Relaxed structures from a DFT study of the ligand transfer F* + SiHCl(CH3)2 → Cl* + SiHF(CH3)2, which hands Cl to a top Al atom (originally bonded to 6 F) on α-AlF3(01-12) at its sixfold site

They can include metastable forms and reference structures, such as a clean host or a free molecule. Learned potentials proposed many of the starting structures, and made any amorphous part.

A slab (Al48C2ClF144H7Si), relaxed in r2SCAN+rVV10 with the first 56 atoms held:
203
Lattice="13.872 0 0 0.5614 13.8607 0 0 0 27.5" pbc="T T F"
F 6.68 0.451 6
F 13.616 0.451 6.001
F 3.353 3.916 6
F 10.285 3.914 6.001
F 6.958 7.379 6.001
F 13.898 7.383 6
F 3.633 10.847 6
F 10.57 10.849 6
F 1.965 0.369 7.363
F 8.901 0.369 7.363
F 3.991 1.794 7.396
F 10.927 1.794 7.397
F 5.574 3.834 7.363
F 12.509 3.834 7.362
F 0.663 5.26 7.395
F 7.6 5.259 7.396
F 2.246 7.3 7.363
F 9.181 7.299 7.362
F 4.272 8.725 7.396
F 11.207 8.725 7.395
F 5.854 10.765 7.363
F 12.791 10.765 7.363
F 0.944 12.19 7.396
F 7.88 12.19 7.396
Al 0.153 0.141 7.579
Al 7.089 0.141 7.579
Al 3.762 3.606 7.579
Al 10.697 3.606 7.58
Al 0.434 7.072 7.579
Al 7.37 7.071 7.579
Al 4.042 10.536 7.579
Al 10.978 10.537 7.579
Al 3.605 0.18 7.966
Al 10.541 0.18 7.967
Al 0.277 3.646 7.966
Al 7.214 3.645 7.967
Al 3.886 7.111 7.966
Al 10.822 7.111 7.965
Al 0.559 10.576 7.966
Al 7.494 10.576 7.966
F 6.93 1.913 8.076
F 13.866 1.913 8.076
F 2.002 3.298 8.083
F 8.938 3.297 8.086
F 3.603 5.378 8.076
F 10.539 5.378 8.075
F 5.611 6.763 8.085
F 12.546 6.763 8.082
F 7.211 8.843 8.075
F 14.147 8.843 8.077
F 2.283 10.227 8.084
F 9.219 10.228 8.083
F 3.883 12.308 8.076
F 10.819 12.308 8.077
F 5.891 13.693 8.084
F 12.827 13.693 8.084
F 4.144 3.339 9.42
F 0.814 6.804 9.421
F 7.748 6.806 9.424
F 4.421 10.27 9.424
F 11.356 10.264 9.42
F 1.095 13.731 9.422
F 8.028 13.734 9.422
F 11.062 3.354 9.451
F 3.291 0.604 9.615
F 10.227 0.602 9.614
F 6.915 4.072 9.618
F 13.84 4.072 9.613
F 3.573 7.536 9.615
F 10.509 7.522 9.617
F 7.18 10.999 9.615
F 14.118 11 9.615
F 5.456 0.597 10.876
F 12.396 0.591 10.874
F 0.678 2.011 10.873
F 7.605 2.016 10.882
F 2.136 4.066 10.866
F 9.072 4.064 10.93
F 4.278 5.484 10.881
F 11.212 5.475 10.925
F 5.737 7.531 10.877
F 12.674 7.524 10.871
F 0.949 8.946 10.879
F 7.882 8.948 10.883
F 2.411 10.993 10.879
F 9.345 10.992 10.877
F 4.557 12.412 10.884
F 11.491 12.404 10.868
Al 0.274 0.276 11.139
Al 7.209 0.277 11.137
Al 3.883 3.743 11.136
Al 0.552 7.205 11.136
Al 7.489 7.207 11.14
Al 4.162 10.673 11.14
Al 11.098 10.669 11.135
Al 10.825 3.734 11.201
Al 10.681 0.271 11.344
Al 0.423 3.742 11.343
Al 0.697 10.675 11.35
Al 3.743 0.281 11.35
Al 7.354 3.746 11.355
Al 4.024 7.212 11.35
Al 10.96 7.207 11.353
Al 7.632 10.676 11.351
F 3.494 2.045 11.613
F 10.432 2.024 11.624
F 5.598 3.421 11.605
F 12.554 3.403 11.611
F 7.097 5.511 11.617
F 14.045 5.506 11.613
F 2.271 6.889 11.613
F 9.204 6.892 11.617
F 3.775 8.975 11.616
F 10.71 8.973 11.607
F 12.815 10.35 11.61
F 5.878 10.352 11.613
F 7.381 12.439 11.614
F 14.32 12.438 11.615
F 2.552 13.815 11.614
F 9.486 13.808 11.607
F 6.894 0.743 12.871
F 13.84 0.741 12.878
F 3.583 4.209 12.874
F 10.559 4.157 12.95
F 7.176 7.676 12.876
F 14.113 7.679 12.87
F 3.856 11.138 12.879
F 10.79 11.13 12.872
F 4.127 0.009 13.071
F 0.851 3.462 13.051
F 7.712 3.469 13.076
F 4.416 6.943 13.071
F 11.359 6.966 13.07
F 1.089 10.406 13.07
F 8.019 10.403 13.071
F 11.64 13.82 13.054
F 11.219 2.094 14.345
F 12.708 4.116 14.347
F 2.116 0.634 14.439
F 9.052 0.626 14.38
F 4.264 2.143 14.407
F 0.961 5.618 14.378
F 7.867 5.614 14.42
F 2.401 7.578 14.415
F 9.33 7.581 14.418
F 4.546 9.077 14.423
F 11.49 9.077 14.429
F 6.007 11.03 14.429
F 12.945 11.033 14.413
F 1.217 12.543 14.417
F 8.155 12.537 14.411
Al 0.37 0.422 14.531
Al 7.312 0.414 14.515
Al 3.983 3.88 14.524
F 5.726 4.095 14.451
Al 0.659 7.349 14.514
Al 7.59 7.35 14.522
Al 4.263 10.814 14.528
Al 11.202 10.812 14.521
Al 10.974 3.837 14.661
Al 3.885 0.399 14.914
Al 10.821 0.393 14.874
Al 0.561 3.872 14.872
Al 7.5 3.857 14.908
Al 4.161 7.33 14.912
Al 11.1 7.325 14.9
Al 0.835 10.796 14.91
Al 7.774 10.794 14.913
F 5.685 0.086 15.088
F 12.619 0.087 15.108
F 0.245 2.074 15.122
F 7.185 2.051 15.143
F 9.27 3.535 15.072
F 2.358 3.558 15.096
F 3.853 5.529 15.124
F 10.781 5.554 15.099
F 5.962 7.028 15.102
F 12.91 7.019 15.104
F 0.528 8.994 15.124
F 7.461 8.995 15.135
F 2.635 10.492 15.099
F 9.574 10.485 15.094
F 4.137 12.459 15.134
F 11.072 12.455 15.126
H 11.407 3.499 16.375
F 3.617 0.819 16.5
F 10.487 0.809 16.456
F 0.282 4.325 16.455
F 7.227 4.28 16.501
F 3.863 7.734 16.497
F 10.81 7.735 16.493
F 0.541 11.202 16.495
F 7.497 11.217 16.497
Si 11.368 3.541 17.924
H 8.924 3.751 18.014
H 11.231 5.99 18.019
H 9.437 2.055 18.136
H 12.916 5.43 18.083
Cl 12.742 2.12 18.431
C 9.667 3.074 18.44
C 11.902 5.228 18.422
H 9.605 3.139 19.53
H 11.876 5.294 19.513

A slab (Al48C2ClF144H7Si), relaxed in r2SCAN+rVV10 with the first 56 atoms held:
203
Lattice="13.872 0 0 0.5614 13.8607 0 0 0 27.5" pbc="T T F"
F 6.68 0.451 6
F 13.616 0.451 6.001
F 3.353 3.916 6
F 10.285 3.914 6.001
F 6.958 7.379 6.001
F 13.898 7.383 6
F 3.633 10.847 6
F 10.57 10.849 6
F 1.965 0.369 7.363
F 8.901 0.369 7.363
F 3.991 1.794 7.396
F 10.927 1.794 7.397
F 5.574 3.834 7.363
F 12.509 3.834 7.362
F 0.663 5.26 7.395
F 7.6 5.259 7.396
F 2.246 7.3 7.363
F 9.181 7.299 7.362
F 4.272 8.725 7.396
F 11.207 8.725 7.395
F 5.854 10.765 7.363
F 12.791 10.765 7.363
F 0.944 12.19 7.396
F 7.88 12.19 7.396
Al 0.153 0.141 7.579
Al 7.089 0.141 7.579
Al 3.762 3.606 7.579
Al 10.697 3.606 7.58
Al 0.434 7.072 7.579
Al 7.37 7.071 7.579
Al 4.042 10.536 7.579
Al 10.978 10.537 7.579
Al 3.605 0.18 7.966
Al 10.541 0.18 7.967
Al 0.277 3.646 7.966
Al 7.214 3.645 7.967
Al 3.886 7.111 7.966
Al 10.822 7.111 7.965
Al 0.559 10.576 7.966
Al 7.494 10.576 7.966
F 6.93 1.913 8.076
F 13.866 1.913 8.076
F 2.002 3.298 8.083
F 8.938 3.297 8.086
F 3.603 5.378 8.076
F 10.539 5.378 8.075
F 5.611 6.763 8.085
F 12.546 6.763 8.082
F 7.211 8.843 8.075
F 14.147 8.843 8.077
F 2.283 10.227 8.084
F 9.219 10.228 8.083
F 3.883 12.308 8.076
F 10.819 12.308 8.077
F 5.891 13.693 8.084
F 12.827 13.693 8.084
F 4.144 3.338 9.42
F 0.813 6.804 9.423
F 7.747 6.806 9.424
F 4.421 10.27 9.424
F 11.357 10.266 9.42
F 1.096 13.73 9.42
F 8.029 13.734 9.422
F 11.062 3.354 9.452
F 3.293 0.604 9.615
F 10.225 0.603 9.614
F 6.915 4.072 9.618
F 13.84 4.071 9.613
F 3.572 7.536 9.615
F 10.511 7.522 9.617
F 7.179 11 9.615
F 14.118 10.999 9.616
F 5.458 0.598 10.878
F 12.395 0.59 10.872
F 0.679 2.011 10.871
F 7.606 2.016 10.881
F 2.135 4.064 10.867
F 9.073 4.065 10.93
F 4.277 5.483 10.879
F 11.212 5.475 10.924
F 5.735 7.531 10.875
F 12.674 7.525 10.875
F 0.948 8.945 10.883
F 7.881 8.948 10.881
F 2.41 10.993 10.879
F 9.344 10.994 10.876
F 4.557 12.412 10.882
F 11.492 12.406 10.866
Al 0.275 0.276 11.134
Al 7.211 0.277 11.137
Al 3.883 3.743 11.135
Al 0.552 7.204 11.14
Al 7.487 7.208 11.14
Al 4.162 10.673 11.14
Al 11.097 10.67 11.135
Al 10.825 3.736 11.202
Al 3.745 0.281 11.35
Al 10.681 0.273 11.343
Al 0.423 3.741 11.345
Al 4.023 7.212 11.35
Al 7.632 10.676 11.35
Al 7.354 3.747 11.354
Al 10.96 7.207 11.355
Al 0.696 10.674 11.35
F 3.495 2.044 11.614
F 10.432 2.024 11.624
F 5.598 3.421 11.604
F 12.554 3.402 11.612
F 7.096 5.511 11.616
F 14.045 5.504 11.616
F 2.271 6.887 11.612
F 9.202 6.892 11.615
F 3.774 8.975 11.616
F 10.709 8.975 11.606
F 5.878 10.353 11.613
F 12.815 10.352 11.611
F 7.381 12.439 11.614
F 14.322 12.438 11.614
F 2.553 13.815 11.613
F 9.487 13.809 11.61
F 6.904 0.744 12.875
F 13.837 0.744 12.869
F 3.578 4.209 12.872
F 7.17 7.678 12.875
F 14.118 7.671 12.878
F 3.857 11.139 12.878
F 10.791 11.143 12.87
F 10.561 4.155 12.953
F 4.137 0.006 13.069
F 0.844 3.465 13.056
F 7.715 3.469 13.073
F 4.412 6.941 13.07
F 11.36 6.96 13.067
F 1.089 10.401 13.07
F 8.019 10.402 13.07
F 11.632 13.824 13.057
F 2.123 0.636 14.414
F 9.055 0.623 14.437
F 4.271 2.142 14.405
F 11.211 2.095 14.351
F 5.724 4.101 14.429
F 12.706 4.111 14.368
F 0.951 5.614 14.419
F 7.865 5.615 14.42
F 2.397 7.573 14.418
F 9.327 7.582 14.394
F 4.545 9.076 14.416
F 11.495 9.082 14.388
F 6.008 11.029 14.432
F 12.949 11.038 14.415
F 1.232 12.538 14.4
F 8.152 12.538 14.4
Al 0.381 0.413 14.512
Al 7.31 0.414 14.521
Al 3.984 3.881 14.519
Al 0.652 7.35 14.528
Al 7.59 7.353 14.521
Al 4.265 10.813 14.527
Al 11.205 10.81 14.516
Al 10.967 3.845 14.669
Al 3.886 0.4 14.909
Al 10.833 0.39 14.879
Al 0.56 3.863 14.883
Al 7.493 3.862 14.903
Al 4.159 7.329 14.911
Al 11.094 7.335 14.9
Al 0.838 10.796 14.908
Al 7.778 10.794 14.911
F 5.683 0.085 15.098
F 12.633 0.075 15.094
F 0.249 2.056 15.123
F 7.176 2.054 15.137
F 9.262 3.539 15.076
F 2.361 3.55 15.092
F 3.853 5.527 15.125
F 10.776 5.562 15.101
F 5.961 7.031 15.099
F 12.901 7.03 15.108
F 0.53 8.999 15.133
F 7.463 8.997 15.138
F 2.638 10.489 15.1
F 9.578 10.487 15.089
F 4.137 12.46 15.132
F 11.079 12.454 15.132
H 11.392 3.479 16.376
F 3.594 0.825 16.49
F 10.57 0.805 16.481
F 0.294 4.252 16.483
F 7.198 4.276 16.493
F 3.865 7.74 16.495
F 10.787 7.81 16.466
F 0.552 11.227 16.489
F 7.505 11.229 16.493
Si 11.325 3.461 17.923
H 8.878 3.776 17.983
H 12.419 1.289 18.087
H 9.335 2.064 18.115
H 13.614 2.622 18.127
C 9.595 3.078 18.415
Cl 11.768 5.394 18.403
C 12.634 2.289 18.467
H 9.526 3.151 19.503
H 12.639 2.249 19.559

A slab (Al48C2ClF144H7Si), relaxed in r2SCAN+rVV10 with the first 56 atoms held:
203
Lattice="13.872 0 0 0.5614 13.8607 0 0 0 27.5" pbc="T T F"
F 6.68 0.451 6
F 13.616 0.451 6.001
F 3.353 3.916 6
F 10.285 3.914 6.001
F 6.958 7.379 6.001
F 13.898 7.383 6
F 3.633 10.847 6
F 10.57 10.849 6
F 1.965 0.369 7.363
F 8.901 0.369 7.363
F 3.991 1.794 7.396
F 10.927 1.794 7.397
F 5.574 3.834 7.363
F 12.509 3.834 7.362
F 0.663 5.26 7.395
F 7.6 5.259 7.396
F 2.246 7.3 7.363
F 9.181 7.299 7.362
F 4.272 8.725 7.396
F 11.207 8.725 7.395
F 5.854 10.765 7.363
F 12.791 10.765 7.363
F 0.944 12.19 7.396
F 7.88 12.19 7.396
Al 0.153 0.141 7.579
Al 7.089 0.141 7.579
Al 3.762 3.606 7.579
Al 10.697 3.606 7.58
Al 0.434 7.072 7.579
Al 7.37 7.071 7.579
Al 4.042 10.536 7.579
Al 10.978 10.537 7.579
Al 3.605 0.18 7.966
Al 10.541 0.18 7.967
Al 0.277 3.646 7.966
Al 7.214 3.645 7.967
Al 3.886 7.111 7.966
Al 10.822 7.111 7.965
Al 0.559 10.576 7.966
Al 7.494 10.576 7.966
F 6.93 1.913 8.076
F 13.866 1.913 8.076
F 2.002 3.298 8.083
F 8.938 3.297 8.086
F 3.603 5.378 8.076
F 10.539 5.378 8.075
F 5.611 6.763 8.085
F 12.546 6.763 8.082
F 7.211 8.843 8.075
F 14.147 8.843 8.077
F 2.283 10.227 8.084
F 9.219 10.228 8.083
F 3.883 12.308 8.076
F 10.819 12.308 8.077
F 5.891 13.693 8.084
F 12.827 13.693 8.084
F 4.139 3.34 9.422
F 11.079 3.338 9.421
F 0.811 6.804 9.423
F 7.75 6.799 9.417
F 4.42 10.269 9.422
F 11.359 10.267 9.423
F 1.096 13.734 9.419
F 8.01 13.752 9.46
F 3.315 0.607 9.619
F 10.236 0.603 9.616
F 6.897 4.056 9.616
F 13.832 4.073 9.613
F 3.569 7.536 9.614
F 10.51 7.535 9.615
F 7.182 10.999 9.614
F 14.117 10.999 9.615
F 12.399 0.6 10.874
F 0.668 2.019 10.876
F 7.602 2.009 10.93
F 2.125 4.067 10.868
F 9.064 4.058 10.869
F 4.272 5.484 10.879
F 11.211 5.48 10.879
F 5.735 7.527 10.87
F 12.674 7.527 10.88
F 0.948 8.945 10.882
F 7.885 8.94 10.866
F 2.41 10.992 10.876
F 9.35 10.987 10.875
F 4.56 12.411 10.882
F 11.509 12.406 10.88
F 5.468 0.602 10.956
Al 0.276 0.277 11.133
Al 3.876 3.743 11.136
Al 10.815 3.739 11.135
Al 0.553 7.207 11.139
Al 7.488 7.205 11.129
Al 4.164 10.673 11.139
Al 11.1 10.672 11.139
Al 7.221 0.268 11.22
Al 0.414 3.747 11.347
Al 7.348 3.741 11.348
Al 4.023 7.212 11.348
Al 10.96 7.209 11.35
Al 0.697 10.676 11.349
Al 7.635 10.668 11.347
Al 3.746 0.281 11.358
Al 10.688 0.276 11.352
F 3.484 2.048 11.614
F 10.436 2.041 11.616
F 5.59 3.429 11.614
F 12.534 3.423 11.611
F 7.1 5.508 11.601
F 14.037 5.51 11.615
F 2.269 6.887 11.613
F 9.206 6.885 11.609
F 3.773 8.973 11.614
F 10.713 8.972 11.617
F 5.879 10.342 11.607
F 12.817 10.347 11.613
F 7.386 12.418 11.632
F 14.32 12.439 11.613
F 2.55 13.815 11.598
F 9.513 13.793 11.615
F 13.853 0.745 12.87
F 3.554 4.217 12.869
F 10.508 4.21 12.869
F 7.176 7.668 12.861
F 14.12 7.671 12.879
F 3.849 11.134 12.874
F 10.793 11.138 12.878
F 6.995 0.68 12.978
F 4.084 0.002 13.076
F 11.099 0.006 13.069
F 0.807 3.478 13.067
F 7.746 3.497 13.06
F 4.41 6.939 13.07
F 11.352 6.936 13.07
F 1.084 10.398 13.068
F 8.033 10.363 13.058
F 9.109 0.656 14.434
F 4.254 2.154 14.411
F 11.22 2.152 14.422
F 5.712 4.125 14.393
F 12.664 4.112 14.406
F 0.936 5.611 14.428
F 7.881 5.611 14.388
F 2.399 7.565 14.431
F 9.337 7.56 14.412
F 4.548 9.071 14.419
F 11.484 9.073 14.415
F 6.004 11.026 14.385
F 12.943 11.026 14.425
F 1.234 12.534 14.393
F 8.173 12.487 14.399
Al 0.383 0.411 14.516
F 2.118 0.639 14.459
Al 3.972 3.886 14.511
Al 10.921 3.885 14.514
Al 0.655 7.349 14.528
Al 7.591 7.34 14.506
Al 4.266 10.812 14.522
Al 11.197 10.812 14.526
Al 7.366 0.374 14.722
Al 3.889 0.396 14.913
Al 10.841 0.397 14.91
Al 0.549 3.86 14.909
Al 7.478 3.874 14.877
Al 4.167 7.326 14.913
Al 11.098 7.329 14.909
Al 0.84 10.795 14.906
Al 7.769 10.775 14.887
F 5.646 0.07 15.031
F 12.638 0.069 15.083
F 0.237 2.06 15.117
F 7.154 2.109 15.096
F 2.348 3.561 15.1
F 9.289 3.569 15.081
F 3.845 5.527 15.132
F 10.796 5.527 15.132
F 5.966 7.007 15.086
F 12.899 7.027 15.101
F 0.528 8.995 15.136
F 7.46 8.974 15.106
F 2.637 10.477 15.091
F 9.576 10.474 15.108
F 4.126 12.448 15.146
F 11.08 12.456 15.142
F 3.635 0.829 16.504
F 10.665 0.816 16.519
F 0.248 4.255 16.497
F 7.183 4.318 16.463
F 3.892 7.737 16.501
F 10.803 7.737 16.495
F 7.429 11.103 16.484
F 0.559 11.227 16.488
Cl 8.329 13.768 17.039
H 8.892 2.582 17.364
H 5.876 2.408 17.924
Si 8.188 1.65 18.251
C 6.523 2.24 18.785
H 10.187 0.58 19.163
H 6.623 3.191 19.313
H 6.039 1.519 19.445
C 9.264 0.974 19.588
H 8.761 0.182 20.145
H 9.52 1.771 20.29
